Relaxed structures: Fm-3m Rh2P(110) on Pnma CaZrO3(100)

2 cells of Rh2P(110) on 1 of CaZrO3(100), with [001] along [001]; the film is strained by +2.9% and +1.4% in the plane and −2.2% along its normal. The learned potential PET-MAD placed the film on the substrate, for up to three pairs of terminations. DFT then relaxed up to 6 Å on each side of the interface, with the rest of the substrate held and the rest of the film rigid, and the same atoms of each slab alone.

The strained slab of Fm-3m Rh2P(110) alone (12 P and 24 Rh atoms), relaxed in r2SCAN+rVV10:
36
Lattice="5.572 0 0 0 7.9986 0 0 0 22.4" pbc="T T F"
P 3.587 1.998 6.513
Rh 2.209 3.997 6.509
Rh 4.964 3.997 6.509
P 3.587 5.997 6.513
Rh 2.209 7.996 6.509
Rh 4.964 7.996 6.509
P 0.8 3.998 8.325
P 0.8 7.997 8.325
Rh 2.183 1.998 8.374
Rh 4.99 1.998 8.374
Rh 2.183 5.997 8.374
Rh 4.99 5.997 8.374
Rh 2.193 3.997 10.247
Rh 4.98 3.997 10.248
Rh 2.193 7.997 10.247
Rh 4.98 7.997 10.248
P 3.586 1.998 10.252
P 3.587 5.998 10.252
P 0.801 0.002 12.139
Rh 2.188 1.998 12.147
Rh 4.985 1.998 12.147
P 0.801 4.001 12.139
Rh 2.188 5.998 12.147
Rh 4.985 5.997 12.147
Rh 2.208 3.997 14.014
Rh 4.963 3.996 14.014
Rh 2.208 7.996 14.014
Rh 4.963 7.995 14.014
P 3.587 1.999 14.066
P 3.587 5.998 14.066
P 0.799 0 15.861
Rh 2.175 1.998 15.875
Rh 5.002 1.996 15.874
P 0.799 3.999 15.861
Rh 2.175 5.997 15.875
Rh 5.002 5.995 15.874
